Relaxed surfaces of FeMoO4 (P-1)

Miller indices refer to the conventional cell with roughly a = 4.7 Å, b = 5.7 Å, c = 4.9 Å, alpha = 90.7°, beta = 90.3°, gamma = 87.7°. A slab's termination, or an adsorbate's site, needn't be the most stable one. Unless it was free, the lattice is the bulk crystal's, which may come from another functional.

A (010) slab (16 Fe, 16 Mo and 64 O atoms), relaxed in r2SCAN+U:
96
Lattice="6.8482 0 0 -0.6194 13.7567 0 0 0 24.7677" pbc="T T F"
O 4.309 8.77 5.226
O 4.788 1.908 5.362
O 1.336 5.363 5.471
O 1.055 12.142 5.582
O 2.018 2.294 5.946
O 5.367 5.759 5.931
O 1.569 9.118 5.932
O 5.088 12.624 5.94
Mo 3.224 8.923 6.511
Mo 3.637 2.06 6.593
Mo 0.106 5.497 6.633
Mo -0.208 12.349 6.7
Fe 3.827 5.498 7.324
Fe 3.491 12.358 7.307
Fe 0.548 2.04 7.372
Fe 0.193 8.904 7.414
O 3.587 0.491 7.522
O 0 3.922 7.542
O 3.266 7.381 7.496
O 3.706 10.4 7.479
O 4.105 3.536 7.587
O -0.397 10.788 7.642
O 0.839 0.092 7.665
O 0.519 6.953 7.672
O 5.861 1.658 8.933
O 2.293 5.091 8.926
O 1.951 11.966 8.917
O 1.798 2.335 9.034
O 5.055 5.777 9.023
O 5.557 8.538 8.974
O 4.752 12.653 9.002
O 1.469 9.208 9.05
Fe 2.248 0.288 9.277
Fe 5.504 3.728 9.259
Fe 1.942 7.161 9.266
Fe 5.092 10.574 9.273
Mo 5.703 0.312 10.073
Mo 2.13 3.761 10.082
Mo 5.39 7.182 10.102
Mo 1.769 10.645 10.085
O 3.794 0.557 10.528
O 3.856 3.368 10.526
O 0.216 4.01 10.521
O 0.279 6.798 10.541
O 3.478 7.45 10.537
O 3.533 10.26 10.522
O -0.093 10.898 10.545
O -0.04 13.692 10.534
O 5.641 1.527 11.74
O 2.07 4.976 11.748
O 5.268 5.628 11.744
O 2.016 2.166 11.764
O 5.332 8.416 11.764
O 1.692 9.058 11.759
O 1.754 11.869 11.757
O 4.969 12.49 11.752
Mo 3.779 1.781 12.201
Mo 0.158 5.243 12.182
Mo 3.419 8.665 12.203
Mo -0.155 12.114 12.213
Fe 0.457 1.851 13.013
Fe 3.607 5.264 13.019
Fe 0.044 8.698 13.025
Fe 3.3 12.138 13.01
O 4.079 3.218 13.235
O -0.009 3.887 13.31
O 0.493 6.648 13.26
O 3.75 10.091 13.252
O 0.178 13.53 13.283
O 3.598 0.461 13.369
O 3.255 7.334 13.359
O -0.313 10.767 13.352
O 5.945 1.638 14.643
O 5.03 5.473 14.615
O 4.709 12.334 14.622
O 5.549 8.503 14.744
O 1.443 8.89 14.695
O 1.842 2.026 14.807
O 2.283 5.044 14.789
O 1.961 11.936 14.763
Fe 5.355 3.523 14.871
Fe 4.999 10.385 14.916
Fe 2.058 0.069 14.98
Fe 1.722 6.927 14.957
Mo 5.756 0.077 15.585
Mo 5.446 6.929 15.654
Mo 1.908 10.366 15.69
Mo 2.325 3.503 15.774
O 3.525 10.131 16.34
O -0.16 13.56 16.346
O 3.98 3.307 16.353
O 0.187 6.666 16.353
O 4.492 0.284 16.702
O 4.221 7.062 16.82
O 0.752 10.517 16.917
O 1.241 3.657 17.059

A (010) slab with OH added as an adsorbate (16 Fe, 1 H, 16 Mo and 65 O atoms, net moment 1 μB), relaxed in r2SCAN+U with the first 32 atoms held:
98
Lattice="6.8482 0 0 -0.6194 13.7567 0 0 0 24.7677" pbc="T T F"
O 4.309 8.77 5.226
O 4.788 1.908 5.362
O 1.336 5.363 5.471
O 1.055 12.142 5.582
O 2.018 2.294 5.946
O 5.367 5.759 5.931
O 1.569 9.118 5.932
O 5.088 12.624 5.94
Mo 3.224 8.923 6.511
Mo 3.637 2.06 6.593
Mo 0.106 5.497 6.633
Mo -0.208 12.349 6.7
Fe 3.827 5.498 7.324
Fe 3.491 12.358 7.307
Fe 0.548 2.04 7.372
Fe 0.193 8.904 7.414
O 3.587 0.491 7.522
O 0 3.922 7.542
O 3.266 7.381 7.496
O 3.706 10.4 7.479
O 4.105 3.536 7.587
O -0.397 10.788 7.642
O 0.839 0.092 7.665
O 0.519 6.953 7.672
O 5.861 1.658 8.933
O 2.293 5.091 8.926
O 1.951 11.966 8.917
O 1.798 2.335 9.034
O 5.055 5.777 9.023
O 5.557 8.538 8.974
O 4.752 12.653 9.002
O 1.469 9.208 9.05
Fe 2.245 0.291 9.281
Fe 5.496 3.727 9.252
Fe 1.933 7.16 9.271
Fe 5.099 10.571 9.252
Mo 5.698 0.317 10.072
Mo 2.13 3.765 10.088
Mo 5.38 7.179 10.101
Mo 1.803 10.641 10.086
O 3.797 0.545 10.525
O 3.86 3.351 10.531
O 0.211 4.016 10.494
O 0.267 6.808 10.538
O 3.469 7.451 10.537
O 3.552 10.258 10.519
O -0.097 10.888 10.549
O -0.052 13.675 10.532
O 2.013 2.161 11.743
O 5.241 5.621 11.733
O 5.634 1.504 11.752
O 2.068 4.948 11.759
O 5.311 8.411 11.769
O 1.696 9.053 11.75
O 1.771 11.838 11.755
O 4.961 12.452 11.778
Mo 3.731 1.79 12.201
Mo 0.129 5.213 12.171
Mo 3.407 8.641 12.225
Mo -0.164 12.042 12.18
Fe 0.005 8.664 13.013
Fe 3.341 12.099 13.032
Fe 0.311 1.833 13.052
Fe 3.629 5.203 13.057
O 4.106 3.176 13.24
O 0.18 13.506 13.246
O 3.541 0.403 13.347
O -0.072 3.868 13.256
O 0.459 6.624 13.254
O 3.745 10.053 13.298
O 3.225 7.293 13.355
O -0.298 10.749 13.368
O 1.661 1.998 14.584
O 1.414 8.892 14.581
Fe 2.035 0.172 14.709
O 5.748 1.374 14.737
O 2.223 4.989 14.736
O 4.96 5.424 14.707
O 1.985 12.002 14.692
O 5.51 8.435 14.787
O 4.721 12.224 14.812
Fe 1.71 6.919 14.889
Fe 4.958 10.286 15.087
Fe 5.269 3.355 15.165
Mo 1.723 10.408 15.558
Mo 5.486 6.85 15.707
Mo 1.94 3.595 15.835
Mo 5.304 13.688 15.762
O 3.56 2.852 16.059
O 0.161 3.47 16.101
O 0.206 13.564 16.171
O 0.285 6.614 16.323
O 3.227 10.12 16.397
O 0.345 10.558 16.565
O 4.373 7.012 16.97
O 4.98 0.097 17.148
O 2.115 4.332 17.562
H 1.286 4.685 17.911

A (010) slab with OH added as an adsorbate (16 Fe, 1 H, 16 Mo and 65 O atoms, net moment 1 μB), relaxed in r2SCAN+U with the first 32 atoms held:
98
Lattice="6.8482 0 0 -0.6194 13.7567 0 0 0 24.7677" pbc="T T F"
O 4.309 8.77 5.226
O 4.788 1.908 5.362
O 1.336 5.363 5.471
O 1.055 12.142 5.582
O 2.018 2.294 5.946
O 5.367 5.759 5.931
O 1.569 9.118 5.932
O 5.088 12.624 5.94
Mo 3.224 8.923 6.511
Mo 3.637 2.06 6.593
Mo 0.106 5.497 6.633
Mo -0.208 12.349 6.7
Fe 3.827 5.498 7.324
Fe 3.491 12.358 7.307
Fe 0.548 2.04 7.372
Fe 0.193 8.904 7.414
O 3.587 0.491 7.522
O 0 3.922 7.542
O 3.266 7.381 7.496
O 3.706 10.4 7.479
O 4.105 3.536 7.587
O -0.397 10.788 7.642
O 0.839 0.092 7.665
O 0.519 6.953 7.672
O 5.861 1.658 8.933
O 2.293 5.091 8.926
O 1.951 11.966 8.917
O 1.798 2.335 9.034
O 5.055 5.777 9.023
O 5.557 8.538 8.974
O 4.752 12.653 9.002
O 1.469 9.208 9.05
Fe 2.255 0.29 9.281
Fe 5.5 3.727 9.253
Fe 1.935 7.161 9.264
Fe 5.091 10.573 9.27
Mo 5.705 0.311 10.073
Mo 2.133 3.763 10.084
Mo 5.385 7.183 10.101
Mo 1.774 10.645 10.085
O 3.802 0.564 10.537
O 3.86 3.371 10.524
O 0.214 4.017 10.503
O 0.273 6.798 10.543
O 3.471 7.447 10.533
O 3.533 10.253 10.52
O -0.096 10.895 10.544
O -0.038 13.691 10.529
O 5.656 1.52 11.744
O 5.252 5.622 11.737
O 2.03 2.18 11.777
O 2.06 4.965 11.761
O 5.32 8.405 11.767
O 1.683 9.045 11.756
O 1.756 11.854 11.755
O 4.964 12.491 11.75
Mo 3.763 1.791 12.217
Mo 0.133 5.226 12.172
Mo 3.405 8.646 12.205
Mo -0.162 12.097 12.206
Fe 0.379 1.803 12.999
Fe 3.588 5.232 13.048
Fe 0.035 8.681 13.021
Fe 3.293 12.134 13.012
O 4.139 3.216 13.241
O 3.733 10.077 13.248
O -0.059 3.85 13.259
O 0.469 6.621 13.269
O 0.191 13.521 13.261
O 3.571 0.459 13.369
O 3.23 7.313 13.36
O -0.321 10.757 13.352
O 5.83 1.586 14.632
O 4.994 5.434 14.617
O 4.695 12.312 14.627
O 5.521 8.479 14.723
O 1.42 8.886 14.687
O 1.743 2.024 14.764
O 2.227 5.034 14.849
O 1.949 11.935 14.769
Fe 4.982 10.364 14.907
Fe 2.042 0.07 14.976
Fe 5.416 3.503 15.006
Fe 1.693 6.926 14.959
Mo 5.72 0.051 15.606
Mo 5.419 6.912 15.64
Mo 1.889 10.359 15.686
Mo 2 3.508 15.816
O 3.814 3.24 15.985
O 0.135 3.729 16.004
O 3.504 10.111 16.334
O -0.169 13.581 16.339
O 0.154 6.708 16.366
O 4.475 0.231 16.748
O 4.191 7.061 16.8
O 0.735 10.508 16.916
O 2 3.495 17.704
H 1.111 3.616 18.063

A (010) slab with OH added as an adsorbate (16 Fe, 1 H, 16 Mo and 65 O atoms, net moment 1 μB), relaxed in r2SCAN+U with the first 32 atoms held:
98
Lattice="6.8482 0 0 -0.6194 13.7567 0 0 0 24.7677" pbc="T T F"
O 4.309 8.77 5.226
O 4.788 1.908 5.362
O 1.336 5.363 5.471
O 1.055 12.142 5.582
O 2.018 2.294 5.946
O 5.367 5.759 5.931
O 1.569 9.118 5.932
O 5.088 12.624 5.94
Mo 3.224 8.923 6.511
Mo 3.637 2.06 6.593
Mo 0.106 5.497 6.633
Mo -0.208 12.349 6.7
Fe 3.827 5.498 7.324
Fe 3.491 12.358 7.307
Fe 0.548 2.04 7.372
Fe 0.193 8.904 7.414
O 3.587 0.491 7.522
O 0 3.922 7.542
O 3.266 7.381 7.496
O 3.706 10.4 7.479
O 4.105 3.536 7.587
O -0.397 10.788 7.642
O 0.839 0.092 7.665
O 0.519 6.953 7.672
O 5.861 1.658 8.933
O 2.293 5.091 8.926
O 1.951 11.966 8.917
O 1.798 2.335 9.034
O 5.055 5.777 9.023
O 5.557 8.538 8.974
O 4.752 12.653 9.002
O 1.469 9.208 9.05
Fe 2.251 0.29 9.286
Fe 5.504 3.727 9.254
Fe 1.936 7.16 9.264
Fe 5.089 10.574 9.274
Mo 5.697 0.312 10.072
Mo 2.134 3.762 10.084
Mo 5.382 7.183 10.101
Mo 1.766 10.645 10.084
O 3.799 0.56 10.535
O 3.862 3.372 10.525
O 0.218 4.017 10.507
O 0.275 6.798 10.544
O 3.473 7.451 10.534
O 3.529 10.26 10.523
O -0.095 10.899 10.545
O -0.042 13.693 10.538
O 5.649 1.526 11.735
O 5.256 5.636 11.738
O 2.037 2.183 11.782
O 2.066 4.973 11.758
O 5.324 8.415 11.764
O 1.686 9.052 11.758
O 1.75 11.87 11.755
O 4.967 12.492 11.753
Mo 3.804 1.802 12.223
Mo 0.145 5.247 12.167
Mo 3.41 8.656 12.204
Mo -0.158 12.118 12.213
Fe 0.467 1.846 12.992
Fe 3.597 5.244 13.05
Fe 0.039 8.693 13.02
Fe 3.29 12.143 13
O 4.143 3.23 13.238
O 3.736 10.087 13.248
O -0.056 3.865 13.251
O 0.481 6.636 13.272
O -0.316 10.765 13.346
O 0.182 13.528 13.291
O 3.6 0.471 13.381
O 3.244 7.324 13.361
O 5.915 1.628 14.567
O 5.027 5.455 14.606
O 4.702 12.324 14.602
O 5.531 8.497 14.721
O 1.43 8.893 14.699
O 1.828 2.029 14.845
O 1.954 11.939 14.77
O 2.265 5.048 14.853
Fe 4.994 10.38 14.898
Fe 2.076 0.076 15.002
Fe 5.487 3.542 15.011
Fe 1.708 6.931 14.968
Mo 5.72 0.088 15.539
Mo 5.425 6.93 15.638
Mo 1.908 10.367 15.692
Mo 2.072 3.528 15.85
O 3.892 3.3 16.003
O 0.194 3.751 16.017
O 3.53 10.13 16.331
O -0.212 13.595 16.337
O 0.155 6.726 16.373
O 4.426 0.31 16.625
O 4.18 7.071 16.784
O 0.767 10.52 16.933
O 2.059 3.522 17.735
H 1.166 3.639 18.084

A (010) slab with O added as an adsorbate (16 Fe, 16 Mo and 65 O atoms), relaxed in r2SCAN+U with the first 32 atoms held:
97
Lattice="6.8482 0 0 -0.6194 13.7567 0 0 0 24.7677" pbc="T T F"
O 4.309 8.77 5.226
O 4.788 1.908 5.362
O 1.336 5.363 5.471
O 1.055 12.142 5.582
O 2.018 2.294 5.946
O 5.367 5.759 5.931
O 1.569 9.118 5.932
O 5.088 12.624 5.94
Mo 3.224 8.923 6.511
Mo 3.637 2.06 6.593
Mo 0.106 5.497 6.633
Mo -0.208 12.349 6.7
Fe 3.827 5.498 7.324
Fe 3.491 12.358 7.307
Fe 0.548 2.04 7.372
Fe 0.193 8.904 7.414
O 3.587 0.491 7.522
O 0 3.922 7.542
O 3.266 7.381 7.496
O 3.706 10.4 7.479
O 4.105 3.536 7.587
O -0.397 10.788 7.642
O 0.839 0.092 7.665
O 0.519 6.953 7.672
O 5.861 1.658 8.933
O 2.293 5.091 8.926
O 1.951 11.966 8.917
O 1.798 2.335 9.034
O 5.055 5.777 9.023
O 5.557 8.538 8.974
O 4.752 12.653 9.002
O 1.469 9.208 9.05
Fe 5.513 3.728 9.25
Fe 2.255 0.292 9.287
Fe 1.919 7.154 9.26
Fe 5.079 10.575 9.282
Mo 5.705 0.311 10.075
Mo 2.139 3.761 10.086
Mo 5.363 7.187 10.1
Mo 1.746 10.647 10.083
O 3.805 0.573 10.538
O 3.87 3.371 10.498
O 0.229 4.041 10.498
O 3.464 7.462 10.507
O 3.518 10.25 10.535
O -0.097 10.895 10.537
O -0.036 13.694 10.542
O 0.254 6.783 10.559
O 5.661 1.547 11.732
O 4.967 12.502 11.746
O 2.048 2.177 11.776
O 2.095 4.975 11.784
O 5.2 5.628 11.773
O 5.318 8.422 11.754
O 1.674 9.041 11.752
O 1.738 11.874 11.753
Mo 3.824 1.821 12.209
Mo 0.109 5.262 12.162
Mo 3.405 8.664 12.185
Mo -0.159 12.132 12.233
Fe 0.051 8.678 13.032
Fe 3.263 12.154 12.992
Fe 0.518 1.823 13.051
O 4.106 3.32 13.181
O -0.047 3.842 13.19
Fe 3.481 5.231 13.182
O 3.707 10.08 13.248
O 0.475 6.623 13.273
O 3.258 7.265 13.279
O -0.322 10.753 13.337
O 0.178 13.512 13.317
O 3.636 0.503 13.363
O 5.052 5.525 14.497
O 4.684 12.342 14.533
O 5.904 1.649 14.566
O 5.508 8.529 14.677
O 1.441 8.832 14.721
O 2.366 5.089 14.759
O 1.924 11.908 14.777
O 1.808 1.904 14.934
Fe 4.995 10.409 14.875
Fe 5.568 3.61 14.976
Fe 1.635 6.852 15.11
Fe 2.129 0.024 15.249
Mo 5.58 0.113 15.494
Mo 5.308 6.975 15.596
Mo 1.921 10.324 15.692
O 0.288 3.968 15.846
O 3.981 3.4 15.904
Mo 2.108 3.413 15.953
O 3.558 10.139 16.313
O 4.124 0.272 16.416
O -0.024 6.797 16.442
O -0.435 13.581 16.4
O 3.926 7.097 16.594
O 0.805 10.474 16.953
O 2.026 3.127 17.601

A (010) slab with O added as an adsorbate (16 Fe, 16 Mo and 65 O atoms), relaxed in r2SCAN+U with the first 32 atoms held:
97
Lattice="6.8482 0 0 -0.6194 13.7567 0 0 0 24.7677" pbc="T T F"
O 4.309 8.77 5.226
O 4.788 1.908 5.362
O 1.336 5.363 5.471
O 1.055 12.142 5.582
O 2.018 2.294 5.946
O 5.367 5.759 5.931
O 1.569 9.118 5.932
O 5.088 12.624 5.94
Mo 3.224 8.923 6.511
Mo 3.637 2.06 6.593
Mo 0.106 5.497 6.633
Mo -0.208 12.349 6.7
Fe 3.827 5.498 7.324
Fe 3.491 12.358 7.307
Fe 0.548 2.04 7.372
Fe 0.193 8.904 7.414
O 3.587 0.491 7.522
O 0 3.922 7.542
O 3.266 7.381 7.496
O 3.706 10.4 7.479
O 4.105 3.536 7.587
O -0.397 10.788 7.642
O 0.839 0.092 7.665
O 0.519 6.953 7.672
O 5.861 1.658 8.933
O 2.293 5.091 8.926
O 1.951 11.966 8.917
O 1.798 2.335 9.034
O 5.055 5.777 9.023
O 5.557 8.538 8.974
O 4.752 12.653 9.002
O 1.469 9.208 9.05
Fe 2.244 0.292 9.279
Fe 5.495 3.729 9.261
Fe 1.933 7.156 9.268
Fe 5.098 10.572 9.251
Mo 5.696 0.318 10.07
Mo 2.121 3.766 10.087
Mo 5.385 7.18 10.105
Mo 1.797 10.641 10.083
O 3.792 0.542 10.526
O 3.85 3.352 10.528
O 0.213 4.017 10.498
O 3.472 7.453 10.535
O 3.546 10.264 10.508
O -0.101 10.898 10.548
O -0.05 13.679 10.537
O 0.276 6.801 10.551
O 5.635 1.503 11.739
O 5.249 5.641 11.742
O 1.76 11.853 11.747
O 2.019 2.162 11.773
O 2.058 4.963 11.765
O 5.327 8.414 11.765
O 1.692 9.052 11.752
O 4.963 12.474 11.768
Mo 3.78 1.789 12.205
Mo 0.132 5.246 12.184
Mo 3.415 8.641 12.212
Mo -0.169 12.064 12.173
Fe 0.467 1.85 13.038
Fe 0.053 8.663 13.027
Fe 3.298 12.126 13.002
Fe 3.552 5.233 13.105
O 4.118 3.208 13.21
O -0.069 3.839 13.217
O 3.735 10.082 13.249
O 0.479 6.621 13.302
O -0.312 10.75 13.342
O 0.211 13.507 13.275
O 3.55 0.435 13.372
O 3.244 7.325 13.367
O 5.869 1.504 14.543
O 5.015 5.424 14.599
O 4.695 12.288 14.624
O 5.536 8.478 14.694
O 1.434 8.909 14.722
Fe 2.015 0.108 14.82
O 1.989 11.987 14.775
O 1.793 1.911 14.869
O 2.289 5.117 14.938
Fe 4.99 10.34 14.908
Fe 5.397 3.461 14.991
Fe 1.691 6.941 15.071
Mo 5.804 0.016 15.568
Mo 5.371 6.91 15.62
Mo 1.916 10.393 15.693
O 3.847 3.107 15.894
O 0.14 3.615 15.904
Mo 2.024 3.602 15.984
O -0.014 13.494 16.173
O 3.528 10.148 16.346
O 0.068 6.724 16.414
O 4.069 7.093 16.698
O 4.675 0.226 16.805
O 0.776 10.549 16.929
O 2.062 3.878 17.633

A (010) slab with O added as an adsorbate (16 Fe, 16 Mo and 65 O atoms), relaxed in r2SCAN+U with the first 32 atoms held:
97
Lattice="6.8482 0 0 -0.6194 13.7567 0 0 0 24.7677" pbc="T T F"
O 4.309 8.77 5.226
O 4.788 1.908 5.362
O 1.336 5.363 5.471
O 1.055 12.142 5.582
O 2.018 2.294 5.946
O 5.367 5.759 5.931
O 1.569 9.118 5.932
O 5.088 12.624 5.94
Mo 3.224 8.923 6.511
Mo 3.637 2.06 6.593
Mo 0.106 5.497 6.633
Mo -0.208 12.349 6.7
Fe 3.827 5.498 7.324
Fe 3.491 12.358 7.307
Fe 0.548 2.04 7.372
Fe 0.193 8.904 7.414
O 3.587 0.491 7.522
O 0 3.922 7.542
O 3.266 7.381 7.496
O 3.706 10.4 7.479
O 4.105 3.536 7.587
O -0.397 10.788 7.642
O 0.839 0.092 7.665
O 0.519 6.953 7.672
O 5.861 1.658 8.933
O 2.293 5.091 8.926
O 1.951 11.966 8.917
O 1.798 2.335 9.034
O 5.055 5.777 9.023
O 5.557 8.538 8.974
O 4.752 12.653 9.002
O 1.469 9.208 9.05
Fe 5.506 3.719 9.227
Fe 2.254 0.291 9.292
Fe 1.928 7.158 9.259
Fe 5.077 10.579 9.282
Mo 5.708 0.312 10.079
Mo 2.163 3.758 10.088
Mo 5.371 7.186 10.096
Mo 1.744 10.649 10.082
O 3.807 0.557 10.537
O 3.883 3.372 10.503
O 0.21 4.03 10.486
O 0.263 6.801 10.543
O 3.463 7.451 10.526
O 3.517 10.245 10.535
O -0.096 10.887 10.539
O -0.035 13.682 10.545
O 5.666 1.516 11.742
O 2.07 4.961 11.747
O 5.242 5.628 11.745
O 1.667 9.044 11.749
O 2.052 2.173 11.785
O 5.303 8.407 11.766
O 1.74 11.861 11.762
O 4.968 12.483 11.753
Mo 0.12 5.199 12.113
Mo 3.82 1.783 12.235
Mo 3.391 8.67 12.188
Mo -0.158 12.125 12.242
Fe 0.014 8.696 13
Fe 3.275 12.142 12.998
Fe 0.529 1.814 13.085
Fe 3.56 5.234 13.112
O 4.141 3.237 13.218
O -0.047 3.83 13.187
O 3.722 10.08 13.246
O 0.491 6.628 13.261
O 0.174 13.503 13.318
O 3.623 0.463 13.391
O 3.202 7.321 13.354
O -0.325 10.747 13.354
O 5.897 1.611 14.58
O 5.055 5.534 14.579
O 1.44 8.851 14.635
O 4.688 12.308 14.565
O 5.506 8.492 14.736
Fe 1.698 6.837 14.777
O 1.929 11.923 14.788
O 2.364 5.149 14.923
Fe 4.986 10.38 14.919
O 1.777 1.921 14.955
Fe 5.461 3.562 14.973
Fe 2.176 0.059 15.273
Mo 5.59 0.083 15.52
Mo 5.53 6.928 15.652
Mo 1.875 10.324 15.657
O 0.203 3.915 15.834
O 3.916 3.356 15.936
Mo 2.032 3.448 15.988
O 0.372 6.79 16.206
O 3.488 10.089 16.317
O 4.13 0.248 16.441
O -0.423 13.566 16.423
O 4.442 7.034 16.933
O 0.698 10.443 16.87
O 1.953 3.196 17.641

A (010) slab with O added as an adsorbate (16 Fe, 16 Mo and 65 O atoms), relaxed in r2SCAN+U with the first 32 atoms held:
97
Lattice="6.8482 0 0 -0.6194 13.7567 0 0 0 24.7677" pbc="T T F"
O 4.309 8.77 5.226
O 4.788 1.908 5.362
O 1.336 5.363 5.471
O 1.055 12.142 5.582
O 2.018 2.294 5.946
O 5.367 5.759 5.931
O 1.569 9.118 5.932
O 5.088 12.624 5.94
Mo 3.224 8.923 6.511
Mo 3.637 2.06 6.593
Mo 0.106 5.497 6.633
Mo -0.208 12.349 6.7
Fe 3.827 5.498 7.324
Fe 3.491 12.358 7.307
Fe 0.548 2.04 7.372
Fe 0.193 8.904 7.414
O 3.587 0.491 7.522
O 0 3.922 7.542
O 3.266 7.381 7.496
O 3.706 10.4 7.479
O 4.105 3.536 7.587
O -0.397 10.788 7.642
O 0.839 0.092 7.665
O 0.519 6.953 7.672
O 5.861 1.658 8.933
O 2.293 5.091 8.926
O 1.951 11.966 8.917
O 1.798 2.335 9.034
O 5.055 5.777 9.023
O 5.557 8.538 8.974
O 4.752 12.653 9.002
O 1.469 9.208 9.05
Fe 2.246 0.289 9.285
Fe 5.506 3.727 9.256
Fe 1.94 7.161 9.265
Fe 5.089 10.575 9.271
Mo 5.691 0.314 10.073
Mo 2.134 3.759 10.085
Mo 5.387 7.182 10.1
Mo 1.768 10.646 10.085
O 3.796 0.561 10.529
O 3.864 3.376 10.529
O 0.218 4.015 10.523
O 0.277 6.802 10.539
O 3.476 7.45 10.538
O 3.532 10.255 10.524
O -0.094 10.899 10.544
O -0.047 13.693 10.535
O 5.639 1.537 11.738
O 5.266 5.631 11.746
O 2.023 2.185 11.758
O 2.075 4.98 11.755
O 5.325 8.42 11.763
O 1.691 9.057 11.759
O 1.755 11.867 11.757
O 4.963 12.491 11.752
Mo 3.788 1.808 12.219
Mo 0.159 5.242 12.179
Mo 3.416 8.667 12.202
Mo -0.158 12.122 12.208
Fe 0.447 1.868 12.999
Fe 3.63 5.252 13.018
Fe 0.033 8.712 13.017
Fe 3.303 12.146 13.007
O 4.095 3.224 13.262
O -0.018 3.903 13.314
O 0.481 6.657 13.256
O 3.748 10.09 13.252
O 0.177 13.541 13.267
O 3.593 0.464 13.36
O 3.248 7.328 13.362
O -0.316 10.777 13.354
O 5.914 1.617 14.62
O 4.72 12.339 14.634
O 1.845 2.073 14.702
O 4.992 5.448 14.679
O 5.533 8.499 14.743
O 1.437 8.92 14.668
O 2.236 5.016 14.765
O 1.97 11.963 14.753
Fe 2.074 0.11 14.933
Fe 1.729 6.963 14.901
Fe 4.996 10.39 14.921
Fe 5.406 3.515 15.014
Mo 5.784 0.08 15.596
Mo 5.466 6.93 15.663
Mo 1.896 10.393 15.673
Mo 2.112 3.541 15.775
O 3.72 3.226 16.35
O 0.236 6.686 16.307
O 3.505 10.139 16.336
O -0.105 13.585 16.314
O 0.264 3.184 16.465
O 4.549 0.287 16.745
O 4.305 7.082 16.888
O 0.724 10.541 16.887
O 1.096 4.087 17.267

A (010) slab with O added as an adsorbate (16 Fe, 16 Mo and 65 O atoms, net moment 2 μB), relaxed in r2SCAN+U with the first 32 atoms held:
97
Lattice="6.8482 0 0 -0.6194 13.7567 0 0 0 24.7677" pbc="T T F"
O 4.309 8.77 5.226
O 4.788 1.908 5.362
O 1.336 5.363 5.471
O 1.055 12.142 5.582
O 2.018 2.294 5.946
O 5.367 5.759 5.931
O 1.569 9.118 5.932
O 5.088 12.624 5.94
Mo 3.224 8.923 6.511
Mo 3.637 2.06 6.593
Mo 0.106 5.497 6.633
Mo -0.208 12.349 6.7
Fe 3.827 5.498 7.324
Fe 3.491 12.358 7.307
Fe 0.548 2.04 7.372
Fe 0.193 8.904 7.414
O 3.587 0.491 7.522
O 0 3.922 7.542
O 3.266 7.381 7.496
O 3.706 10.4 7.479
O 4.105 3.536 7.587
O -0.397 10.788 7.642
O 0.839 0.092 7.665
O 0.519 6.953 7.672
O 5.861 1.658 8.933
O 2.293 5.091 8.926
O 1.951 11.966 8.917
O 1.798 2.335 9.034
O 5.055 5.777 9.023
O 5.557 8.538 8.974
O 4.752 12.653 9.002
O 1.469 9.208 9.05
Fe 2.266 0.292 9.278
Fe 5.491 3.724 9.252
Fe 1.929 7.158 9.268
Fe 5.09 10.578 9.274
Mo 5.72 0.311 10.074
Mo 2.117 3.766 10.084
Mo 5.378 7.184 10.102
Mo 1.765 10.644 10.083
O 3.816 0.574 10.533
O 3.842 3.353 10.527
O 0.21 4.022 10.486
O 3.471 7.446 10.53
O 3.527 10.26 10.519
O -0.096 10.904 10.546
O -0.024 13.682 10.513
O 0.268 6.785 10.56
O 5.25 5.614 11.744
O 1.678 9.052 11.747
O 1.749 11.875 11.749
O 4.97 12.488 11.737
O 5.699 1.522 11.758
O 2.004 2.15 11.819
O 2.053 4.97 11.756
O 5.32 8.409 11.762
Mo 3.817 1.795 12.204
Mo 0.128 5.231 12.174
Mo 3.404 8.662 12.201
Mo -0.154 12.126 12.208
Fe 0.038 8.685 13.02
Fe 3.276 12.146 12.995
Fe 3.547 5.257 13.083
Fe 0.562 1.826 13.168
O 4.13 3.241 13.192
O -0.016 3.775 13.194
O 3.724 10.096 13.241
O 0.158 13.583 13.232
O 0.465 6.604 13.286
O -0.306 10.779 13.342
O 3.621 0.47 13.355
O 3.228 7.34 13.357
O 5.847 1.551 14.499
O 5.001 5.428 14.588
O 4.72 12.296 14.566
O 5.512 8.482 14.691
O 1.404 8.932 14.682
O 1.672 1.96 14.76
O 1.925 12.012 14.766
O 2.26 5.149 14.919
Fe 4.987 10.353 14.9
Fe 5.314 3.473 14.983
Fe 1.684 6.987 15.03
Fe 2.279 0.196 15.229
Mo 5.606 0.064 15.521
Mo 5.374 6.916 15.616
Mo 1.869 10.425 15.662
O 3.75 3.078 15.855
O 0.066 3.659 15.9
Mo 1.941 3.653 15.952
O 3.486 10.18 16.311
O 4.136 0.235 16.436
O 0.084 6.74 16.389
O -0.401 13.628 16.425
O 4.097 7.087 16.722
O 0.717 10.575 16.893
O 2.016 3.95 17.596
